Relaxed structures: R-3m BaSiF6(11-20) on Pnma Ca2GeO4(101)

3 cells of BaSiF6(11-20) on 1 of Ca2GeO4(101), with [0001] along [010]; the film is strained by +1.2% and −2.4% in the plane and +0.4% along its normal. The learned potential PET-MAD placed the film on the substrate, for up to three pairs of terminations. DFT then relaxed up to 6 Å on each side of the interface, with the rest of the substrate held and the rest of the film rigid, and the same atoms of each slab alone.

The interface (18 Ba, 32 Ca, 108 F, 16 Ge, 64 O and 18 Si atoms), relaxed in r2SCAN+rVV10:
256
Lattice="6.7692 0 0 0 12.5038 0 0 0 53.76" pbc="T T F"
Ca 0.317 3.781 6.827
Ca 6.438 10.451 6.832
O 0.238 0.034 7.116
O 3.221 12.416 7.144
O 1.692 5.325 7.195
O 5.295 4.866 7.588
Ca 5.001 0.869 8.04
O 1.434 10.27 8.035
Ge 1.763 12.03 7.975
Ca 5.067 7.015 8.224
O 5.119 9.332 8.17
O 6.488 2.696 8.653
O 3.725 2.652 8.78
Ge 1.704 5.987 8.777
Ge 5.055 3.749 8.955
O 0.319 7.033 9.18
O 3.089 7.004 9.206
O 1.719 0.126 9.661
Ge 5.06 10.134 9.725
O 5.105 11.913 9.689
Ca 1.73 2.524 9.931
Ca 1.669 8.889 9.889
O 1.684 4.824 10.131
O 5.083 4.58 10.502
O 3.642 9.83 10.72
O 6.456 9.801 10.76
Ca 0.021 5.94 11.303
Ca 3.361 5.926 11.313
Ca 0.037 12.137 11.25
Ca 3.379 12.167 11.258
O 0.294 1.977 11.84
O 3.098 1.984 11.859
O 1.693 7.415 11.951
O 5.077 7.034 12.421
Ca 5.077 3.026 12.564
Ca 5.077 9.312 12.64
O 5.077 11.733 12.834
Ge 1.692 1.611 12.866
O 1.692 12.327 12.864
O 3.677 4.853 13.404
O 6.477 4.853 13.404
Ge 1.692 8.164 13.52
Ge 5.077 5.876 13.782
O 0.292 9.187 13.898
O 3.092 9.187 13.898
O 5.077 1.713 14.439
Ge 5.077 12.43 14.436
O 1.692 2.307 14.468
Ca 1.692 4.728 14.662
Ca 1.692 11.014 14.738
O 1.692 7.006 14.881
O 5.077 6.643 15.352
O 3.677 12.053 15.459
O 6.477 12.053 15.459
Ca 0 1.865 16.029
Ca 3.385 1.865 16.029
Ca 0 8.117 16.029
Ca 3.385 8.117 16.029
O 0.292 4.18 16.598
O 3.092 4.18 16.598
O 1.692 9.591 16.706
O 5.077 9.228 17.177
Ca 5.077 5.219 17.319
Ca 5.077 11.506 17.395
O 5.077 1.423 17.59
O 1.692 2.017 17.619
Ge 1.692 3.804 17.621
O 3.677 7.047 18.16
O 6.477 7.047 18.16
Ge 1.692 10.358 18.276
Ge 5.077 8.069 18.538
O 0.292 11.38 18.654
O 3.092 11.38 18.654
Ge 5.077 2.119 19.192
O 5.077 3.906 19.194
O 1.692 4.5 19.224
Ca 1.692 6.921 19.418
Ca 1.692 0.704 19.494
O 1.692 9.199 19.636
O 5.071 8.875 20.092
O 3.698 1.711 20.219
O 6.48 1.718 20.195
Ca 6.766 4.089 20.71
Ca 3.389 4.024 20.843
Ca 3.357 10.3 20.839
Ca 6.755 10.288 20.833
O 0.286 6.396 21.22
O 3.083 6.302 21.267
O 1.642 11.719 21.572
Ca 5.075 7.228 21.986
Ca 5.157 1.265 22.106
O 5.218 3.621 22.317
O 1.6 4.261 22.291
Ge 1.649 6.043 22.286
O 4.922 11.365 22.476
O 3.588 8.946 22.771
O 6.466 9.1 22.876
Ge 1.681 0.028 23.154
O 3.073 1.152 23.325
O 0.268 1.018 23.445
Ge 4.966 9.828 23.416
O 1.688 6.864 23.799
O 5.141 6.088 23.948
Ge 5.163 4.306 23.96
Ca 1.604 2.949 24.053
Ca 1.632 9.146 24.091
O 3.522 4.015 24.511
O 2.084 11.396 24.454
Ca 4.256 12.245 24.692
O 6.445 3.779 25.041
Ca 3.253 6.131 25.106
O 4.7 10.061 25.124
F 0.352 9.279 26.287
F 2.345 8.01 26.399
F 4.229 1.024 26.594
F 2.05 4.928 26.624
F 6.221 12.214 26.614
F 4.059 3.572 26.985
Ba 6.422 4.504 27.544
F 4.017 5.888 27.543
Ba 4.659 8.974 27.504
F 2.191 10.112 27.517
F 0.264 7.325 27.579
Si 1.248 8.698 27.58
F 6.301 1.789 27.703
Si 5.298 0.452 27.805
Ba 1.879 0.335 27.857
Si 3.05 4.457 27.928
F 4.298 11.584 27.869
F 2.037 3.105 28.091
F 0.213 9.455 28.703
F 2.224 8.104 28.784
F 4.325 1.193 28.947
F 2.058 5.355 28.927
F 6.291 12.272 29.003
F 4.037 4.095 29.224
F 6.683 3.075 30.147
F 4.46 7.289 30.147
F 2.179 11.453 30.146
F 1.893 1.677 30.207
F 6.423 5.924 30.169
F 4.204 10.106 30.167
F 1.905 3.817 31.279
Ba 2.069 6.64 31.31
Si 5.447 6.634 31.346
F 6.435 8.024 31.312
Si 3.199 10.799 31.346
F 4.164 12.183 31.308
F 6.691 1.073 31.438
Si 0.915 2.448 31.352
Ba 4.309 2.498 31.39
F 4.456 5.274 31.433
F 2.212 9.43 31.369
Ba 6.576 10.794 31.384
F 1.944 1.808 32.544
F 6.718 3.175 32.539
F 6.457 5.975 32.544
F 4.462 7.343 32.539
F 4.2 10.143 32.544
F 2.205 11.511 32.539
F 4.461 1.085 33.736
F 4.198 3.883 33.737
F 2.205 5.253 33.736
F 1.942 8.051 33.737
F 6.718 9.421 33.736
F 6.455 12.219 33.737
Ba 2.074 0.399 34.928
Si 5.459 0.403 34.929
F 6.441 1.77 34.924
F 2.223 3.202 34.934
Si 3.203 4.571 34.929
Ba 6.587 4.567 34.928
F 4.185 5.938 34.924
F 6.736 7.37 34.934
Si 0.946 8.739 34.929
Ba 4.33 8.735 34.928
F 1.929 10.105 34.924
F 4.479 11.538 34.934
F 4.462 1.091 36.119
F 4.2 3.891 36.124
F 2.205 5.259 36.119
F 1.944 8.059 36.124
F 6.718 9.427 36.119
F 6.457 12.227 36.124
F 1.942 1.799 37.317
F 6.718 3.169 37.316
F 6.455 5.967 37.317
F 4.461 7.337 37.316
F 4.198 10.135 37.317
F 2.205 11.505 37.316
F 6.736 1.118 38.514
Si 0.946 2.487 38.509
Ba 4.33 2.483 38.508
F 1.929 3.854 38.504
F 4.479 5.286 38.514
Ba 2.074 6.651 38.508
Si 5.459 6.655 38.509
F 6.441 8.022 38.504
F 2.223 9.454 38.514
Si 3.203 10.823 38.509
Ba 6.587 10.819 38.508
F 4.185 12.19 38.504
F 1.944 1.808 39.704
F 6.718 3.175 39.699
F 6.457 5.975 39.704
F 4.462 7.343 39.699
F 4.2 10.143 39.704
F 2.205 11.511 39.699
F 4.461 1.085 40.896
F 4.198 3.883 40.897
F 2.205 5.253 40.896
F 1.942 8.051 40.897
F 6.718 9.421 40.896
F 6.455 12.219 40.897
Ba 2.074 0.399 42.127
Si 5.46 0.404 42.078
F 6.447 1.775 42.082
F 2.217 3.2 42.094
Si 3.203 4.572 42.078
Ba 6.587 4.567 42.127
F 4.191 5.942 42.082
F 6.729 7.368 42.094
Si 0.947 8.739 42.078
Ba 4.33 8.735 42.127
F 1.934 10.11 42.082
F 4.473 11.536 42.094
F 4.471 1.094 43.274
F 4.192 3.89 43.278
F 2.215 5.262 43.274
F 1.936 8.058 43.278
F 6.727 9.43 43.274
F 6.449 12.226 43.278
F 1.943 1.828 44.543
F 6.72 3.126 44.534
F 6.456 5.996 44.543
F 4.464 7.293 44.534
F 4.2 10.164 44.543
F 2.208 11.461 44.534
Ba 4.33 2.483 45.632
Ba 2.073 6.651 45.632
Ba 6.586 10.819 45.632
F 1.894 3.912 45.744
F 6.407 8.08 45.744
F 4.151 12.248 45.744
F 6.766 1.055 45.756
Si 0.945 2.483 45.777
F 4.51 5.223 45.756
Si 5.458 6.651 45.777
F 2.254 9.391 45.756
Si 3.202 10.819 45.777
F 1.993 1.871 46.916
F 6.663 3.108 46.907
F 6.506 6.039 46.916
F 4.407 7.276 46.907
F 4.25 10.207 46.916
F 2.15 11.444 46.907

The strained slab of R-3m BaSiF6(11-20) alone (18 Ba, 108 F and 18 Si atoms), relaxed in r2SCAN+rVV10:
144
Lattice="6.7692 0 0 0 12.5038 0 0 0 33.6" pbc="T T F"
F 4.406 1.036 6.605
F 4.25 3.968 6.607
F 2.151 5.205 6.605
F 1.994 8.136 6.607
F 6.663 9.371 6.604
F 6.506 12.305 6.607
Si 5.456 0.421 7.741
Si 3.2 4.588 7.741
Si 0.943 8.755 7.741
F 6.405 1.849 7.765
F 2.252 3.158 7.769
F 4.149 6.017 7.765
F 6.765 7.326 7.771
F 1.892 10.185 7.764
F 4.509 11.494 7.77
Ba 2.07 0.42 7.887
Ba 6.583 4.589 7.887
Ba 4.327 8.757 7.887
F 4.46 1.072 8.977
F 4.195 3.942 8.98
F 2.204 5.239 8.978
F 1.939 8.108 8.98
F 6.718 9.408 8.977
F 6.451 12.276 8.979
F 1.932 1.815 10.244
F 6.722 3.186 10.24
F 6.445 5.983 10.244
F 4.466 7.354 10.24
F 4.189 10.152 10.243
F 2.209 11.521 10.239
F 6.725 1.131 11.431
Si 0.942 2.503 11.438
Ba 4.325 2.504 11.392
F 1.928 3.875 11.425
F 4.469 5.299 11.432
Ba 2.069 6.672 11.392
Si 5.455 6.671 11.439
F 6.441 8.043 11.424
F 2.211 9.467 11.432
Si 3.198 10.839 11.439
Ba 6.581 10.84 11.391
F 4.184 12.211 11.426
F 1.939 1.823 12.623
F 6.713 3.191 12.619
F 6.452 5.991 12.623
F 4.457 7.359 12.619
F 4.195 10.159 12.623
F 2.2 11.527 12.619
F 4.456 1.101 13.815
F 4.193 3.899 13.817
F 2.2 5.269 13.815
F 1.937 8.067 13.817
F 6.713 9.437 13.815
F 6.45 12.235 13.817
Ba 2.069 0.415 15.007
Si 5.454 0.419 15.009
F 6.436 1.786 15.003
F 2.218 3.218 15.014
Si 3.197 4.587 15.009
Ba 6.582 4.583 15.007
F 4.18 5.954 15.003
F 6.731 7.386 15.014
Si 0.941 8.755 15.009
Ba 4.325 8.751 15.007
F 1.924 10.121 15.003
F 4.474 11.554 15.014
F 4.457 1.107 16.199
F 4.195 3.907 16.203
F 2.2 5.275 16.199
F 1.939 8.075 16.203
F 6.713 9.443 16.199
F 6.452 12.243 16.203
F 1.937 1.815 17.397
F 6.713 3.185 17.395
F 6.45 5.983 17.397
F 4.456 7.353 17.395
F 4.193 10.151 17.397
F 2.2 11.521 17.395
F 6.731 1.134 18.593
Si 0.941 2.503 18.589
Ba 4.325 2.499 18.587
F 1.924 3.869 18.583
F 4.474 5.302 18.593
Ba 2.069 6.667 18.587
Si 5.454 6.671 18.589
F 6.436 8.037 18.583
F 2.218 9.47 18.593
Si 3.197 10.839 18.589
Ba 6.582 10.835 18.587
F 4.18 12.205 18.583
F 1.939 1.823 19.783
F 6.713 3.191 19.779
F 6.452 5.991 19.783
F 4.457 7.359 19.779
F 4.195 10.159 19.783
F 2.2 11.527 19.779
F 4.456 1.101 20.975
F 4.193 3.899 20.977
F 2.2 5.269 20.975
F 1.937 8.067 20.977
F 6.713 9.437 20.975
F 6.45 12.235 20.977
Ba 2.069 0.415 22.207
Si 5.455 0.42 22.158
F 6.442 1.79 22.162
F 2.212 3.216 22.174
Si 3.198 4.588 22.158
Ba 6.582 4.583 22.207
F 4.186 5.958 22.162
F 6.724 7.384 22.174
Si 0.942 8.755 22.158
Ba 4.325 8.751 22.207
F 1.929 10.126 22.162
F 4.468 11.552 22.174
F 4.466 1.11 23.354
F 4.187 3.906 23.358
F 2.209 5.277 23.354
F 1.931 8.074 23.358
F 6.722 9.446 23.354
F 6.444 12.242 23.358
F 1.938 1.844 24.623
F 6.715 3.142 24.614
F 6.451 6.012 24.623
F 4.459 7.309 24.614
F 4.195 10.18 24.623
F 2.202 11.477 24.614
Ba 4.325 2.499 25.712
Ba 2.068 6.667 25.712
Ba 6.581 10.835 25.712
F 6.761 1.071 25.836
F 1.889 3.928 25.824
F 4.505 5.239 25.836
F 6.402 8.096 25.824
F 2.249 9.407 25.836
F 4.146 12.264 25.824
Si 0.94 2.499 25.856
Si 5.453 6.667 25.856
Si 3.197 10.835 25.856
F 1.988 1.887 26.996
F 6.658 3.124 26.986
F 6.501 6.054 26.996
F 4.402 7.292 26.986
F 4.244 10.222 26.996
F 2.145 11.46 26.986
